Relaxed structures from a DFT study of the (120) twin boundary in monoclinic HfO2

They can include metastable forms and reference structures, such as a clean host or a free molecule. Learned potentials proposed many of the starting structures, and made any amorphous part.

One form of the boundary (52 Hf and 104 O atoms), relaxed in r2SCAN:
156
Lattice="5.2949 0 0 -1.6829 11.3405 0 -0.8405 4.4799 29.9978" pbc="T T T"
Hf 1.363 1.119 0.342
O 3.121 2.331 0.251
O 3.13 8.6 0.536
Hf 3.149 6.56 0.732
O 1.73 4.882 1.003
O 4.39 4.82 1.093
O -1.595 10.996 1.205
O 1.038 10.954 1.293
Hf -0.399 9.233 1.569
O -0.372 7.195 1.75
Hf 3.101 3.378 2.001
O 1.362 2.173 2.102
O 2.284 6.776 2.609
Hf 0.51 5.591 2.659
O 4.044 1.79 2.85
Hf 2.366 11.067 2.95
O 0.903 9.282 3.256
O 3.531 9.321 3.279
O 1.848 4.155 3.61
O 4.496 4.165 3.626
Hf 0.502 2.4 3.957
O -1.192 11.696 4.044
Hf 2.222 7.895 4.355
O 0.415 6.584 4.477
O 1.512 11.227 4.745
Hf -0.289 10.047 4.81
O 2.107 2.272 5.253
Hf 3.146 4.083 5.29
O 2.968 6.246 5.468
O 3.752 8.623 5.614
O 4.586 2.576 5.869
O 1.025 8.633 5.935
Hf -0.472 7.08 6.228
Hf 3.148 0.987 6.449
O -0.157 11.044 6.603
O 1.604 4.262 6.723
O 4.22 4.883 7.046
O 2.604 10.627 7.125
Hf 0.177 3.396 7.929
Hf 2.359 5.726 7.897
O 0.847 7.189 7.922
O 1.725 1.829 8.09
O 3.53 7.488 8.061
O 4.337 1.529 8.228
Hf 1.985 9.062 8.205
Hf -1.134 11.4 8.271
O 0.797 4.945 9.028
O 0.736 10.543 9.106
O 3.413 9.916 9.419
O 3.328 5.373 9.569
Hf -0.335 6.646 9.711
Hf 1.326 12.763 9.915
O 4.506 2.969 10.221
O 1.099 8.227 10.28
O 1.947 2.962 10.555
O -0.535 11.921 10.652
O 3.916 7.932 10.902
Hf -0.338 9.742 10.852
Hf 3.208 4.377 11.369
O -0.28 5.55 11.424
O 2.215 12.251 11.655
Hf 0.415 2.237 11.787
O 2.305 6.021 12.131
Hf 2.309 8.062 12.194
O 1.011 9.819 12.494
O 3.654 9.811 12.537
O 4.406 3.61 12.916
O 1.745 3.657 12.905
Hf 0.566 5.384 13.227
O 0.559 7.448 13.316
Hf 2.314 11.257 13.452
O -1.197 12.438 13.496
O 3.162 7.827 14.063
Hf -0.399 9.018 14.152
O 1.457 12.88 14.385
Hf 3.108 3.569 14.63
O -0.761 5.267 14.881
O 1.889 5.339 15.016
O 0.882 10.481 14.981
O 3.533 10.554 15.117
Hf -0.337 12.251 15.368
O 1.315 2.941 15.613
Hf 3.17 6.802 15.846
O -0.391 7.993 15.935
O 3.968 3.382 16.502
Hf 0.458 4.563 16.546
O 2.213 8.372 16.682
Hf 2.206 10.436 16.77
O -1.634 12.21 17.082
O 1.026 12.163 17.093
O -0.883 6.01 17.46
O 1.76 6.001 17.504
Hf 0.463 7.758 17.804
O 0.467 9.799 17.867
Hf 2.356 13.583 18.211
O 0.556 3.57 18.343
O 3.052 10.27 18.573
Hf -0.437 11.443 18.629
Hf 3.11 6.079 19.146
O -1.145 7.888 19.096
O 3.307 3.899 19.346
O 0.824 12.858 19.443
O 1.672 7.593 19.718
O -1.735 12.851 19.777
Hf 1.445 3.057 20.083
Hf 3.107 9.175 20.287
O -0.557 10.448 20.429
O -0.641 5.905 20.578
O 2.036 5.277 20.891
O 1.975 10.875 20.97
Hf 3.905 4.421 21.727
Hf 0.787 6.759 21.793
O -1.565 14.291 21.77
O -0.758 8.333 21.937
O 1.047 13.992 21.908
O 1.925 8.632 22.076
Hf 0.412 10.094 22.101
Hf 2.594 12.424 22.069
O 0.167 5.194 22.873
O -1.448 10.938 22.952
O 1.168 11.558 23.275
O 2.928 4.776 23.395
Hf -0.377 14.833 23.549
Hf 3.244 8.74 23.77
O 1.746 7.187 24.062
O -1.815 13.244 24.129
O -0.981 7.198 24.383
O -0.197 9.575 24.53
Hf -0.374 11.738 24.708
O 0.665 13.548 24.744
Hf 3.06 5.773 25.188
O 1.259 4.593 25.253
O 2.356 9.237 25.521
Hf 0.55 7.926 25.643
O 3.963 4.124 25.954
Hf 2.269 13.42 26.041
O -1.724 11.656 26.372
O 0.924 11.665 26.388
O -0.76 6.5 26.719
O 1.868 6.539 26.742
Hf 0.406 4.753 27.047
O -1.272 14.031 27.148
Hf 2.262 10.23 27.339
O 0.488 9.044 27.389
O 1.41 13.647 27.896
Hf -0.33 12.443 27.997
O 3.144 8.626 28.248
Hf 3.171 6.587 28.429
O 1.733 4.866 28.704
O 4.367 4.825 28.793
O -1.618 11 28.905
O 1.042 10.939 28.994
Hf -0.378 9.26 29.266
O -0.358 7.22 29.462
O -0.349 13.49 29.747
Hf 1.408 14.702 29.656

One form of the boundary (52 Hf and 104 O atoms), relaxed in r2SCAN:
156
Lattice="5.2949 0 0 -1.6829 11.3405 0 -0.3765 4.3353 30.081" pbc="T T T"
O 3.123 2.332 0.241
Hf 1.362 1.12 0.339
O 3.13 8.598 0.541
Hf 3.154 6.56 0.731
O 1.73 4.89 1.007
O 4.394 4.821 1.083
O -1.597 10.996 1.202
O 1.033 10.95 1.298
Hf -0.404 9.234 1.58
O -0.371 7.193 1.758
Hf 3.105 3.378 1.992
O 1.363 2.18 2.089
O 2.295 6.777 2.622
Hf 0.517 5.594 2.663
O 4.044 1.795 2.845
Hf 2.358 11.071 2.949
O 0.889 9.265 3.281
O 3.514 9.325 3.274
O 1.86 4.155 3.612
O 4.508 4.175 3.608
Hf 0.507 2.404 3.954
O -1.194 11.698 4.024
Hf 2.22 7.891 4.357
O 0.428 6.589 4.496
O 1.498 11.224 4.734
Hf -0.309 10.064 4.82
O 2.114 2.274 5.246
Hf 3.175 4.079 5.281
O 2.977 6.223 5.473
O 3.759 8.604 5.592
O 4.605 2.587 5.82
O 1.027 8.634 6.007
Hf -0.489 7.056 6.243
Hf 3.145 0.993 6.44
O -0.189 11.092 6.579
O 1.697 4.203 6.776
O 4.293 4.888 7.061
O 2.595 10.598 7.073
Hf 0.26 3.367 7.945
Hf 2.424 5.692 7.946
O 0.815 7.076 7.93
O 3.429 7.519 8.043
Hf 1.833 9.041 8.083
O 4.384 1.583 8.151
O 1.784 1.68 8.162
Hf -1.158 11.313 8.314
O -0.014 9.668 8.817
O 0.907 4.878 9.09
O 2.494 10.572 9.543
O 3.46 5.305 9.594
Hf -0.239 6.619 9.736
Hf 1.635 12.609 9.938
O 4.752 2.864 10.239
O 1.242 8.039 10.441
O -0.239 11.679 10.534
O 2.19 2.799 10.634
O 3.966 8.017 10.756
Hf -0.074 9.63 10.935
Hf 3.406 4.281 11.38
O -0.139 5.55 11.466
Hf 0.648 2.161 11.843
O 2.478 12.257 11.777
O 2.515 5.939 12.173
Hf 2.511 7.987 12.218
O 1.262 9.759 12.534
O 3.901 9.717 12.589
O 4.646 3.537 12.924
O 1.964 3.596 12.943
Hf 0.77 5.325 13.241
O 0.761 7.388 13.345
Hf 2.573 11.189 13.503
O -0.893 12.325 13.517
O 3.384 7.758 14.104
Hf -0.165 8.951 14.221
O 1.726 12.814 14.466
Hf 3.316 3.502 14.653
O -0.555 5.184 14.902
O 1.145 10.404 15.027
O 2.091 5.272 15.054
O 3.79 10.492 15.179
Hf -0.081 12.174 15.428
O 1.509 2.862 15.615
Hf 3.4 6.725 15.86
O -0.149 7.918 15.977
O 4.128 3.351 16.564
Hf 0.663 4.487 16.578
O 2.475 8.288 16.736
Hf 2.465 10.351 16.84
O 1.271 12.08 17.138
O -1.41 12.139 17.157
O 1.974 5.916 17.547
O -0.666 5.959 17.492
Hf 0.725 7.689 17.863
O 0.72 9.737 17.908
Hf 2.587 13.515 18.238
O 0.757 3.419 18.304
O 3.374 10.126 18.615
Hf -0.17 11.395 18.701
Hf 3.31 6.046 19.146
O -0.73 7.659 19.325
O 1.046 12.876 19.447
O 3.475 3.997 19.547
O 1.994 7.637 19.64
O -1.517 12.812 19.842
Hf 1.6 3.067 20.143
Hf 3.475 9.057 20.345
O 0.742 5.104 20.538
O -0.224 10.37 20.487
O 2.329 10.798 20.991
O 3.25 6.007 21.264
Hf 4.394 4.363 21.767
O 1.452 13.996 21.919
O -1.149 14.093 21.93
Hf 1.403 6.635 21.998
O -0.194 8.157 22.038
Hf 0.812 9.984 22.135
Hf 2.975 12.309 22.136
O 2.42 8.6 22.151
O 0.64 5.078 23.008
O -1.057 10.788 23.02
O 1.539 11.472 23.305
O 3.425 4.583 23.502
Hf 0.09 14.683 23.641
Hf 3.725 8.62 23.838
O 2.208 7.042 24.074
O -1.37 13.089 24.261
O -0.524 7.072 24.489
O 0.259 9.453 24.608
Hf 0.06 11.597 24.8
O 1.122 13.402 24.835
O 1.738 4.452 25.347
Hf 3.545 5.611 25.262
O 2.807 9.087 25.585
Hf 1.016 7.785 25.724
O 4.429 3.978 26.057
Hf 2.728 13.272 26.127
O -1.273 11.501 26.473
O 1.375 11.521 26.469
O -0.278 6.35 26.807
O 2.347 6.411 26.801
Hf 0.878 4.605 27.132
O -0.808 13.881 27.236
Hf 2.718 10.082 27.418
O 0.941 8.898 27.459
O 1.872 13.496 27.992
Hf 0.13 12.298 28.089
O 3.606 8.482 28.323
Hf 3.64 6.442 28.501
O 2.203 4.726 28.783
O 4.833 4.68 28.879
O -1.158 10.855 28.998
O 1.505 10.785 29.074
Hf 0.082 9.116 29.35
O 0.106 7.078 29.54
Hf 1.873 14.556 29.742
O 0.113 13.343 29.84

One form of the boundary (52 Hf and 104 O atoms), relaxed in r2SCAN:
156
Lattice="5.2949 0 0 -1.6829 11.3405 0 -0.5753 4.4824 30.1736" pbc="T T T"
O -0.38 8.009 0.232
Hf 3.165 6.786 0.337
O 1.334 2.932 0.534
Hf 1.354 0.89 0.72
O 3.537 10.553 1.003
O 0.901 10.492 1.077
O 1.889 5.33 1.216
O -0.772 5.282 1.298
Hf 3.087 3.57 1.573
O 3.117 1.529 1.766
Hf -0.392 9.049 1.992
O 3.179 7.823 2.103
O 0.499 1.109 2.599
Hf 2.324 11.263 2.657
O 0.563 7.463 2.815
Hf 0.527 5.407 2.974
O 4.362 3.621 3.285
O 1.703 3.671 3.294
O 3.661 9.823 3.606
O 1.006 9.853 3.598
Hf 2.285 8.087 3.948
O 2.227 6.033 4.142
Hf 0.454 2.193 4.34
O 3.973 0.888 4.479
O -0.413 5.636 4.716
Hf 3.171 4.39 4.826
O 3.844 7.981 5.291
Hf -0.337 9.768 5.294
O -0.476 11.896 5.483
O 1.997 2.889 5.603
O 1.058 8.236 5.741
O 4.539 2.98 5.884
Hf 3.068 1.352 6.264
Hf -0.321 6.771 6.434
O 3.614 5.157 6.838
O 0.965 5.074 6.913
O 3.563 9.904 6.872
O 0.867 10.52 7.012
Hf -0.377 3.77 7.844
O 4.538 1.647 7.952
O 2.003 1.659 8.048
Hf -1.009 11.458 7.973
O 3.52 7.374 8.102
Hf 2.073 9.148 8.059
O 0.848 7.38 8.167
Hf 2.256 5.716 8.346
O 3.21 4.001 8.951
O 2.668 10.735 9.103
O 0.402 5.071 9.368
O -0.044 11.006 9.614
Hf 1.55 12.438 9.73
Hf -0.261 7.056 9.952
O 1.202 8.623 10.263
O 3.122 6.095 10.54
O 4.59 2.45 10.61
O 3.889 8.578 10.614
O 2.037 2.423 10.805
Hf 3.304 4.026 11.035
Hf -0.159 10.055 11.413
O 1.558 11.319 11.511
O 0.572 6.649 11.78
Hf 2.37 7.907 11.875
O -1.08 11.68 12.204
Hf 0.607 2.389 12.271
O 4.658 4.182 12.616
O 1.994 4.129 12.652
O 1.063 9.271 12.954
O 3.678 9.326 12.965
Hf 2.475 11.071 13.265
O 2.486 13.129 13.437
Hf 0.664 5.606 13.558
O 2.494 6.737 13.558
O 1.5 2.149 14.142
Hf 3.233 3.354 14.286
O -0.186 7.221 14.505
Hf -0.269 9.25 14.69
O 1.159 10.913 14.944
O 4.528 4.823 15.093
O -1.491 11 15.08
O 1.878 4.91 15.23
Hf 3.306 6.573 15.484
O 3.222 8.602 15.669
Hf -0.196 12.469 15.887
O 1.536 13.674 16.032
O 0.543 9.086 16.616
Hf 2.372 10.217 16.616
O 0.551 2.694 16.737
Hf 0.562 4.752 16.908
O -0.641 6.497 17.209
O 1.974 6.551 17.219
O 1.043 11.694 17.522
O -1.621 11.641 17.557
Hf 2.429 13.434 17.903
O 4.116 4.143 17.97
Hf 0.667 7.916 18.298
O 2.465 9.174 18.393
O 1.479 4.504 18.663
Hf 3.196 5.768 18.76
Hf -0.268 11.797 19.138
O 1 13.4 19.369
O -0.852 7.244 19.56
O -0.085 9.728 19.634
O -1.553 13.373 19.564
O 1.834 7.2 19.91
Hf 3.297 8.767 20.221
Hf 1.487 3.385 20.443
O 3.081 4.817 20.559
O 2.635 10.751 20.806
O 0.369 5.088 21.07
O -0.174 11.822 21.223
Hf 0.78 10.107 21.828
O 2.188 8.443 22.006
Hf 0.964 6.675 22.115
O -0.483 8.449 22.071
O 1.034 14.164 22.126
Hf 4.046 4.365 22.201
O -1.501 14.176 22.222
Hf 3.414 12.053 22.329
O 2.17 5.303 23.161
O -0.526 5.919 23.302
O -0.577 10.666 23.335
O 2.072 10.749 23.261
Hf 3.358 9.052 23.739
Hf -0.031 14.471 23.91
O -1.503 12.843 24.29
O 1.979 7.587 24.432
O 1.04 12.934 24.571
O 3.513 3.927 24.69
Hf 3.374 6.055 24.879
O -0.807 7.842 24.883
Hf -0.135 11.433 25.347
O 3.45 10.187 25.458
O -0.936 14.935 25.695
Hf 2.583 13.63 25.834
O 0.81 9.79 26.032
Hf 0.751 7.736 26.225
O -0.624 6 26.568
O 2.031 5.97 26.576
O -1.325 12.202 26.889
O 1.334 12.152 26.879
Hf 2.509 10.416 27.2
O 2.473 8.36 27.359
Hf 0.713 4.56 27.517
O 2.538 14.714 27.575
O -0.142 8 28.071
Hf 3.428 6.774 28.182
O -0.08 14.293 28.408
Hf -0.05 12.253 28.6
O 3.809 10.541 28.876
O 1.148 10.493 28.957
O 2.136 5.331 29.097
O -0.5 5.269 29.171
Hf 1.683 14.933 29.454
O 1.702 12.891 29.64
Hf -0.129 9.037 29.837
O 3.417 7.814 29.941

One form of the boundary (104 Hf and 208 O atoms), relaxed in r2SCAN:
312
Lattice="10.5898 0 0 3.612 11.3405 0 3.8285 4.7264 30.1963" pbc="T T T"
O 3.107 2.317 0.236
O 8.408 2.323 0.229
Hf 1.35 1.111 0.335
Hf 6.648 1.108 0.338
O 3.136 8.605 0.574
O 8.434 8.605 0.551
Hf 3.173 6.562 0.703
Hf 8.461 6.569 0.725
O 1.73 4.879 0.993
O 7.032 4.885 0.993
O 4.393 4.819 1.083
O 9.687 4.818 1.093
O 3.693 10.986 1.226
O 8.978 11.003 1.217
O 6.323 10.962 1.298
O 11.623 10.965 1.304
Hf 4.913 9.241 1.592
Hf 10.199 9.248 1.582
O 4.965 7.2 1.716
O 10.254 7.202 1.726
Hf 3.076 3.376 1.968
Hf 8.378 3.368 1.975
O 1.329 2.169 2.087
O 6.633 2.172 2.087
Hf 5.826 5.599 2.642
O 12.929 6.741 2.592
O 7.647 6.755 2.624
Hf 11.106 5.595 2.656
O 3.994 1.802 2.845
O 9.306 1.787 2.838
Hf 7.62 11.082 2.981
Hf 12.933 11.065 2.995
O 6.223 9.318 3.293
O 8.826 9.337 3.292
O 11.525 9.295 3.268
O 3.565 9.283 3.382
O 1.845 4.13 3.591
O 7.146 4.143 3.588
O 4.498 4.181 3.61
O 9.786 4.177 3.62
Hf 5.747 2.409 3.961
Hf 11.038 2.399 3.974
O 4.065 11.685 4.081
O 9.342 11.701 4.052
Hf 12.862 7.821 4.308
O 11.076 6.649 4.406
O 5.755 6.677 4.376
Hf 7.573 7.89 4.356
O 11.968 11.359 4.717
Hf 10.272 10.06 4.822
O 6.678 11.336 4.753
Hf 5 10.049 4.887
Hf 3.162 4.062 5.231
Hf 8.447 4.077 5.247
O 7.172 2.482 5.446
O 1.891 2.457 5.451
O 3.128 6.143 5.465
O 8.369 6.127 5.587
O 9.104 8.558 5.608
O 4.463 2.474 5.709
O 9.748 2.483 5.719
O 3.682 8.629 5.848
O 6.31 8.611 5.896
O 11.674 8.642 5.861
Hf 5.02 6.936 6.259
Hf 10.248 7.03 6.311
Hf 3.009 1.089 6.48
Hf 8.281 1.099 6.472
O 10.334 11.084 6.621
O 5.845 5.033 6.673
O 11.108 4.986 6.715
O 5.09 11.039 6.724
O 13.102 10.809 7.015
O 7.767 10.691 7.102
O 3.307 4.136 7.348
O 8.547 4.114 7.378
Hf 13.007 8.875 7.535
O 3.61 7.145 7.941
Hf 12.672 5.644 7.996
Hf 7.463 5.76 7.963
O 8.974 7.205 8.009
O 11.559 7.417 8.005
O 6.138 7.403 8.056
O 1.366 2.023 8.169
O 6.647 1.999 8.17
Hf 5.092 3.478 8.192
Hf 10.32 3.481 8.21
O 4.056 1.536 8.295
O 9.31 1.554 8.313
Hf 6.983 9.332 8.32
Hf 9.316 11.47 8.269
Hf 14.533 11.542 8.311
O 14.153 9.699 9.06
O 5.809 5.072 9.151
O 11.088 5.059 9.201
O 5.936 10.803 9.25
O 11.103 10.843 9.297
O 8.561 9.929 9.373
O 3.002 5.549 9.74
O 8.295 5.556 9.731
Hf 4.736 6.759 9.823
Hf 10.039 6.795 9.851
Hf 11.571 12.827 10.013
Hf 6.336 12.866 9.973
O 4.216 3.101 10.219
O 9.509 3.104 10.238
O 6.073 8.386 10.401
O 11.317 8.283 10.585
O 14.92 11.988 10.592
O 12.238 3.04 10.683
O 6.932 3.082 10.657
O 9.699 12.058 10.814
O 8.847 8.059 10.948
Hf 4.633 9.844 10.934
Hf 9.989 9.864 10.939
O 3.584 8.05 10.967
Hf 2.878 4.509 11.481
Hf 8.176 4.517 11.465
O 4.714 5.657 11.528
O 9.989 5.669 11.558
O 7.162 12.418 11.75
O 12.491 12.412 11.764
Hf 5.409 2.372 11.894
Hf 10.68 2.353 11.883
O 7.284 6.145 12.254
O 12.6 6.129 12.29
Hf 7.306 8.194 12.284
Hf 12.576 8.176 12.284
O 8.647 9.937 12.619
O 13.931 9.93 12.597
O 5.996 9.96 12.56
O 11.296 9.966 12.622
O 4.082 3.732 13.007
O 9.385 3.701 12.996
O 6.721 3.78 13.012
O 12.01 3.775 13.018
Hf 5.547 5.513 13.337
Hf 10.839 5.506 13.348
O 5.531 7.579 13.394
O 10.838 7.568 13.447
Hf 7.298 11.386 13.531
Hf 12.591 11.38 13.55
O 14.414 12.537 13.556
O 9.081 12.574 13.593
O 8.146 7.958 14.159
O 13.43 7.969 14.183
Hf 4.582 9.133 14.247
Hf 9.883 9.141 14.252
O 6.454 13.007 14.497
O 11.74 12.999 14.488
Hf 2.785 3.693 14.731
Hf 8.09 3.69 14.724
O 4.218 5.378 14.993
O 9.511 5.371 14.987
O 6.87 5.461 15.105
O 12.161 5.46 15.143
O 5.869 10.607 15.053
O 11.16 10.606 15.091
O 8.52 10.696 15.21
O 13.812 10.689 15.203
Hf 9.94 12.377 15.472
Hf 15.246 12.374 15.465
O 6.291 3.068 15.709
O 11.577 3.06 15.699
Hf 8.148 6.926 15.944
Hf 13.448 6.934 15.95
O 4.6 8.098 16.013
O 9.885 8.109 16.038
O 3.617 3.53 16.64
O 8.949 3.493 16.603
Hf 5.44 4.687 16.646
Hf 10.733 4.68 16.665
O 7.193 8.499 16.749
O 12.5 8.488 16.802
Hf 7.191 10.561 16.848
Hf 12.484 10.554 16.859
O 6.02 12.292 17.179
O 11.309 12.287 17.184
O 13.948 12.335 17.189
O 8.645 12.366 17.201
O 4.099 6.137 17.599
O 6.735 6.1 17.575
O 9.383 6.13 17.577
O 12.035 6.107 17.637
Hf 5.454 7.891 17.912
Hf 10.725 7.873 17.913
O 5.43 9.937 17.907
O 10.746 9.922 17.942
Hf 7.351 13.714 18.313
Hf 12.622 13.695 18.302
O 10.868 3.649 18.446
O 5.539 3.655 18.432
O 8.042 10.398 18.638
O 13.317 10.41 18.668
Hf 9.854 11.55 18.731
Hf 15.153 11.557 18.716
O 9.184 8.008 19.248
O 14.446 8.017 19.229
Hf 8.041 6.203 19.258
Hf 13.397 6.223 19.263
O 8.332 4.009 19.383
O 5.793 13.027 19.514
O 11.098 12.985 19.539
O 3.111 4.078 19.605
O 6.713 7.784 19.611
O 11.957 7.681 19.795
O 8.521 12.963 19.958
O 13.814 12.966 19.977
Hf 6.459 3.24 20.183
Hf 11.694 3.201 20.223
Hf 7.991 9.272 20.346
Hf 13.294 9.308 20.373
O 9.735 10.511 20.466
O 15.029 10.518 20.456
O 9.47 6.138 20.823
O 6.927 5.224 20.9
O 12.094 5.264 20.947
O 6.942 11.008 20.995
O 12.222 10.995 21.045
O 3.878 6.368 21.136
Hf 3.497 4.525 21.885
Hf 8.715 4.597 21.927
Hf 11.047 6.735 21.876
O 8.72 14.513 21.883
O 13.974 14.531 21.902
Hf 7.71 12.586 21.986
Hf 12.938 12.589 22.004
O 16.665 14.044 22.028
O 11.383 14.068 22.026
O 11.892 8.664 22.14
O 6.472 8.65 22.192
O 9.057 8.862 22.188
Hf 10.568 10.307 22.233
Hf 5.359 10.422 22.2
O 14.42 8.922 22.256
Hf 5.023 7.192 22.661
O 14.723 11.931 22.849
O 9.483 11.953 22.818
O 10.263 5.375 23.095
O 4.928 5.258 23.181
O 12.94 5.027 23.472
O 12.185 11.034 23.524
O 6.922 11.081 23.481
O 7.696 4.983 23.575
Hf 9.749 14.967 23.724
Hf 15.022 14.978 23.716
Hf 7.782 9.037 23.885
Hf 13.011 9.131 23.937
O 6.356 7.425 24.335
O 14.348 7.438 24.348
O 11.72 7.456 24.3
O 8.282 13.584 24.478
O 13.567 13.593 24.487
O 8.926 7.509 24.588
O 9.661 9.94 24.609
O 14.902 9.924 24.731
O 16.139 13.61 24.746
O 10.858 13.585 24.75
Hf 9.583 11.99 24.949
Hf 14.868 12.005 24.965
Hf 13.03 6.018 25.31
O 11.352 4.731 25.444
Hf 7.758 6.007 25.374
O 6.063 4.708 25.479
Hf 10.458 8.177 25.841
O 6.954 9.418 25.79
O 12.276 9.39 25.821
Hf 5.169 8.246 25.888
O 8.688 4.366 26.145
O 13.966 4.382 26.115
Hf 6.992 13.667 26.222
Hf 12.283 13.658 26.235
O 8.245 11.89 26.577
O 10.884 11.924 26.608
O 13.533 11.886 26.586
O 16.186 11.937 26.605
O 14.465 6.784 26.815
O 9.205 6.73 26.904
O 11.807 6.749 26.903
O 6.505 6.772 26.929
Hf 5.097 5.002 27.202
Hf 10.41 4.985 27.216
O 8.725 14.28 27.358
O 14.037 14.265 27.351
Hf 6.925 10.472 27.541
O 5.101 9.326 27.605
O 10.384 9.312 27.572
Hf 12.204 10.468 27.554
O 11.397 13.895 28.109
O 16.701 13.898 28.11
Hf 9.652 12.699 28.222
Hf 14.954 12.691 28.228
O 7.777 8.865 28.471
O 13.066 8.867 28.481
Hf 7.831 6.819 28.614
Hf 13.117 6.826 28.604
O 6.407 5.102 28.892
O 11.707 5.105 28.898
O 9.052 5.064 28.98
O 14.337 5.081 28.97
O 8.343 11.249 29.103
O 13.637 11.248 29.114
O 10.999 11.182 29.203
O 16.3 11.188 29.203
Hf 9.57 9.498 29.471
Hf 14.857 9.505 29.493
O 9.597 7.461 29.646
O 14.894 7.461 29.622
Hf 11.382 14.959 29.859
Hf 16.68 14.956 29.861
O 9.622 13.744 29.967
O 14.924 13.75 29.961

One form of the boundary (52 Hf and 104 O atoms), relaxed in r2SCAN:
156
Lattice="5.2949 0 0 -1.6829 11.3405 0 0.0095 5.7633 30.5799" pbc="T T T"
O -0.369 7.98 0.239
Hf 3.164 6.768 0.319
O 1.349 2.948 0.519
Hf 1.368 0.905 0.681
O 3.539 10.514 0.99
O 0.89 10.495 1.075
O 1.859 5.363 1.236
O 4.516 5.287 1.328
Hf 3.075 3.601 1.594
O 3.117 1.54 1.761
Hf -0.395 9.04 1.997
O 3.163 7.817 2.104
O 0.475 1.089 2.498
Hf 2.308 11.236 2.62
O 0.523 7.454 2.877
Hf 0.49 5.418 3.062
O 1.687 3.709 3.253
O 4.373 3.678 3.329
O 1.039 9.826 3.57
O 3.693 9.789 3.632
Hf 2.276 8.094 3.931
Hf 0.432 2.163 4.182
O 2.244 6.037 4.154
O 3.998 0.937 4.378
Hf 3.201 4.462 4.94
O -0.416 5.674 4.939
O -0.352 11.9 5.237
O 1.964 2.825 5.439
Hf -0.314 9.886 5.379
O 3.598 8.19 5.611
O 0.999 8.168 5.699
O 4.636 2.814 5.93
Hf 3.083 1.216 6.194
O 1.408 10.576 6.526
Hf -0.367 6.946 6.791
O 2.646 4.73 6.902
Hf 0.928 3.537 7.126
O -1.245 10.076 7.215
Hf 2.358 8.867 7.334
O -0.126 5.146 7.503
O 2.408 2.291 7.948
O 3.313 7.169 7.964
O 0.583 8.229 8.205
O 0.004 2.827 8.717
Hf 3.614 4.161 8.802
Hf -0.382 9.961 9.165
O 1.015 11.395 9.296
O 3.003 9.064 9.618
O 2.041 5.271 9.728
O 3.775 11.521 9.794
O 4.561 5.572 9.853
Hf -0.223 13.125 9.964
Hf 3.138 7 10.142
O 3.19 2.919 10.369
O 0.457 9.429 10.892
Hf 2.163 10.851 10.993
O 0.575 3.166 11.265
Hf 0.576 5.203 11.389
O 1.82 6.96 11.694
O 4.431 7.143 11.79
O 0.728 12.279 11.788
O 3.268 12.17 12.164
Hf 3.98 2.622 12.252
O 4.093 4.682 12.458
Hf 0.509 8.466 12.696
O 2.309 9.63 12.656
O 1.416 5.037 13.254
Hf 3.139 6.232 13.399
O -0.369 10.108 13.505
Hf -0.457 12.178 13.588
O 1.025 13.829 13.931
O -1.626 13.921 14.06
O 4.414 7.711 14.269
O 1.761 7.751 14.302
Hf 3.169 9.471 14.552
O 3.144 11.489 14.773
Hf 1.37 3.981 15.009
O 3.167 5.172 15.12
O 0.454 11.932 15.46
Hf 2.252 13.123 15.571
O 0.478 5.615 15.807
Hf 0.453 7.633 16.028
O -0.793 9.392 16.311
O 1.861 9.353 16.278
O 5.248 3.183 16.52
O 2.597 3.275 16.648
Hf 4.078 4.925 16.992
O 3.99 6.996 17.075
Hf 0.483 10.872 17.181
O 2.205 12.067 17.326
O 1.312 7.474 17.924
Hf 3.113 8.638 17.883
O -0.471 12.422 18.122
Hf -0.359 14.482 18.328
O 0.353 4.933 18.416
O 2.893 4.825 18.792
O -0.809 9.961 18.79
O 1.801 10.144 18.886
Hf 3.046 11.901 19.191
O 3.047 13.937 19.315
Hf 1.459 6.253 19.587
O 3.164 7.675 19.688
O 0.432 14.185 20.21
Hf 0.484 10.104 20.438
Hf 3.844 3.979 20.616
O -0.94 11.532 20.727
O -0.154 5.582 20.786
O 1.581 11.833 20.852
O 0.618 8.04 20.962
O 2.607 5.708 21.284
Hf 4.004 7.142 21.415
Hf 0.007 12.942 21.778
O 3.617 14.277 21.862
O 3.039 8.875 22.375
O 0.309 9.935 22.616
O 1.213 14.813 22.632
O 3.747 11.958 23.077
Hf 1.263 8.237 23.246
O 4.867 7.028 23.365
Hf 2.694 13.567 23.454
O 0.976 12.373 23.678
Hf 3.989 10.158 23.789
O 2.214 6.528 24.054
Hf 0.538 15.888 24.386
O -1.015 14.29 24.649
O 2.623 8.935 24.881
O 0.024 8.913 24.969
O 1.658 14.278 25.141
Hf 3.935 7.217 25.201
O 3.973 5.204 25.343
O 4.037 11.43 25.641
Hf 0.421 12.642 25.639
O -0.377 16.167 26.202
O 1.378 11.067 26.426
Hf 3.189 14.94 26.398
Hf 1.346 9.01 26.649
O -0.071 7.315 26.948
O 2.582 7.278 27.009
O -0.751 13.426 27.251
O 1.934 13.395 27.327
Hf 3.132 11.685 27.518
O 3.098 9.65 27.703
Hf 1.313 5.868 27.96
O 3.146 16.015 28.082
O 0.459 9.287 28.476
Hf 4.017 8.064 28.583
O 0.505 15.564 28.819
Hf 0.547 13.503 28.986
O 1.763 11.741 29.344
O -0.894 11.816 29.252
O 2.732 6.609 29.505
O 0.083 6.59 29.59
Hf 2.254 16.199 29.898
O 2.272 14.156 30.061
O 3.99 9.124 30.341
Hf 0.457 10.335 30.261
